Relaxed surfaces of YFeSi (P4/nmm)

Miller indices refer to the conventional cell with roughly a = 4.0 Å, c = 6.5 Å. A slab's termination, or an adsorbate's site, needn't be the most stable one. Unless it was free, the lattice is the bulk crystal's, which may come from another functional.

A (001) slab (4 Fe, 4 Si and 4 Y atoms, net moment 10.2 μB), relaxed in r2SCAN+rVV10:
12
Lattice="3.9172 0 0 0 3.9172 0 0 0 27.1946" pbc="T T F"
Y 0.979 0.979 7.699
Si 2.938 2.938 8.525
Fe 2.938 0.979 10.02
Fe 0.979 2.938 10.02
Si 0.979 0.979 11.55
Y 2.938 2.938 12.435
Y 0.979 0.979 14.759
Si 2.938 2.938 15.644
Fe 2.938 0.979 17.175
Fe 0.979 2.938 17.175
Si 0.979 0.979 18.669
Y 2.938 2.938 19.495
